Relaxed structures: Pnma SrRuO3(010) on Fm-3m CoSi2(110)

2 cells of SrRuO3(010) on 3 of CoSi2(110), with [100] along [001]; the film is strained by +1.1% and −4.0% in the plane and +1.6% along its normal. The learned potential PET-MAD placed the film on the substrate, for up to three pairs of terminations. DFT then relaxed up to 6 Å on each side of the interface, with the rest of the substrate held and the rest of the film rigid, and the same atoms of each slab alone.

The interface (21 Co, 36 O, 12 Ru, 42 Si and 12 Sr atoms), relaxed in r2SCAN+rVV10:
123
Lattice="0 5.3079 0 -11.2598 0 0 0 0 36" pbc="T T F"
Co -7.511 0.003 6.503
Co -3.758 0.003 6.503
Co -0.004 0.003 6.503
Si -9.386 1.279 6.572
Si -5.633 1.279 6.572
Si -1.879 1.279 6.572
Si -9.386 4.032 6.567
Si -5.633 4.032 6.567
Si -1.88 4.032 6.567
Si -7.506 1.322 8.346
Si -3.753 1.322 8.346
Si 0 1.322 8.346
Si -7.507 3.993 8.346
Si -3.753 3.993 8.346
Si 0 3.993 8.346
Co -9.384 2.656 8.372
Co -5.631 2.656 8.372
Co -1.877 2.656 8.372
Co -7.508 0.001 10.213
Co -3.755 0.001 10.213
Co -0.002 0.001 10.213
Si -9.384 1.327 10.246
Si -5.63 1.327 10.246
Si -1.877 1.327 10.246
Si -9.383 3.986 10.248
Si -5.63 3.986 10.248
Si -1.877 3.986 10.248
Si -7.506 1.327 12.097
Si -3.753 1.327 12.097
Si 0 1.327 12.097
Co -9.383 2.654 12.097
Co -5.63 2.654 12.097
Co -1.877 2.654 12.097
Si -7.506 3.981 12.097
Si -3.753 3.981 12.097
Si 0 3.981 12.097
Si -9.434 1.273 13.899
Si -5.567 1.361 13.929
Si -5.592 4.043 13.91
Co -3.71 0.046 13.964
Si -1.858 1.372 14.029
Si -9.414 3.897 13.984
Si -1.901 3.95 14.022
Co -7.548 5.293 14.021
Co -0.016 5.26 13.992
Si -7.329 1.543 15.551
Si -7.584 3.854 15.736
Si -3.771 1.404 15.797
Co -5.587 2.83 15.831
Si -11.223 3.818 15.756
Si -0.07 1.137 15.897
Si -3.756 4.184 15.875
Co -9.365 2.334 15.975
Co -1.926 2.729 16.142
Co -7.862 0.182 17.07
Si -5.897 1.448 17.582
Si -5.744 4.323 17.569
Si -9.294 3.792 17.722
Si -1.614 1.317 17.77
Co -0.197 4.727 17.777
Co -3.881 0.39 17.852
Si -9.815 1.002 17.93
Si -2.994 3.546 18.146
O -6.556 1.6 19.155
O -5.994 4.135 19.223
O -1.194 1.793 19.334
O -8.743 3.573 19.34
Ru -4.724 2.443 19.494
Ru -10.626 2.706 19.467
Ru -7.651 5.253 19.469
O -9.392 0.989 19.61
O -0.229 4.447 19.583
Ru -2.042 5.23 19.583
O -3.866 0.69 19.721
O -2.99 3.454 19.878
Sr -7.74 2.49 21.474
O -10.675 2.515 21.607
O -5.249 2.558 21.591
O -7.464 5.209 21.618
O -1.722 5.259 21.644
Sr -4.953 5.084 21.656
Sr -10.458 5.175 21.689
Sr -1.911 2.48 21.755
O -3.648 1.054 23.331
O -8.874 3.692 23.34
O -9.251 1.058 23.416
O -3.291 3.716 23.351
Ru -10.458 2.572 23.598
Ru -4.874 2.564 23.56
Ru -7.669 5.225 23.572
Ru -2.064 5.225 23.593
O -6.459 1.434 23.792
O -0.802 1.417 23.835
O -6.08 4.09 23.813
O -0.455 4.074 23.774
Sr -10.512 0.037 25.554
Sr -4.883 0.037 25.554
O -10.183 2.553 25.554
O -4.553 2.553 25.554
Sr -7.66 2.691 25.554
Sr -2.03 2.691 25.554
O -7.99 5.207 25.554
O -2.36 5.207 25.554
O -6.435 1.401 27.319
O -0.805 1.401 27.319
O -6.108 4.054 27.319
O -0.478 4.054 27.319
Ru -10.494 2.572 27.548
Ru -4.864 2.572 27.548
Ru -7.679 5.226 27.548
Ru -2.049 5.226 27.548
O -9.25 1.09 27.777
O -3.62 1.09 27.777
O -8.923 3.744 27.777
O -3.293 3.744 27.777
Sr -7.697 2.454 29.542
Sr -2.068 2.454 29.542
O -10.805 2.592 29.542
O -5.175 2.592 29.542
Sr -10.475 5.108 29.542
Sr -4.845 5.108 29.542
O -7.368 5.246 29.542
O -1.738 5.246 29.542

The strained slab of Pnma SrRuO3(010) alone (36 O, 12 Ru and 12 Sr atoms), relaxed in r2SCAN+rVV10:
60
Lattice="0 5.3079 0 -11.2598 0 0 0 0 24" pbc="T T F"
O -6.407 1.36 6.984
O -0.777 1.361 6.984
O -6.147 4.014 6.984
O -0.517 4.014 6.984
Ru -10.546 2.56 7.276
Ru -4.916 2.56 7.276
Ru -7.638 5.214 7.276
Ru -2.008 5.214 7.276
O -9.192 1.133 7.422
O -3.562 1.133 7.422
O -8.992 3.787 7.422
O -3.362 3.787 7.422
Sr -7.701 2.489 9.099
Sr -2.071 2.489 9.099
Sr -10.483 5.143 9.099
Sr -4.853 5.143 9.099
O -10.86 2.551 9.194
O -5.23 2.551 9.194
O -7.325 5.205 9.194
O -1.695 5.205 9.194
O -9.284 1.046 10.908
O -3.654 1.046 10.908
O -8.9 3.7 10.907
O -3.271 3.7 10.907
Ru -10.488 2.576 11.163
Ru -4.858 2.576 11.163
Ru -7.697 5.23 11.163
Ru -2.067 5.23 11.163
O -6.472 1.449 11.371
O -0.842 1.449 11.371
O -6.082 4.103 11.371
O -0.452 4.103 11.371
Sr -10.518 0.043 13.111
Sr -4.888 0.043 13.111
O -10.189 2.559 13.111
O -4.559 2.559 13.111
Sr -7.666 2.697 13.111
Sr -2.036 2.697 13.111
O -7.996 5.213 13.111
O -2.366 5.213 13.111
O -6.441 1.407 14.876
O -0.811 1.407 14.876
O -6.114 4.061 14.876
O -0.484 4.061 14.876
Ru -10.5 2.579 15.105
Ru -4.87 2.579 15.105
Ru -7.685 5.233 15.105
Ru -2.055 5.233 15.105
O -9.256 1.097 15.334
O -3.626 1.097 15.334
O -8.929 3.751 15.334
O -3.299 3.751 15.334
Sr -7.703 2.46 17.099
Sr -2.074 2.46 17.099
O -10.811 2.598 17.099
O -5.181 2.598 17.099
Sr -10.481 5.114 17.099
Sr -4.851 5.114 17.099
O -7.374 5.252 17.099
O -1.744 5.252 17.099
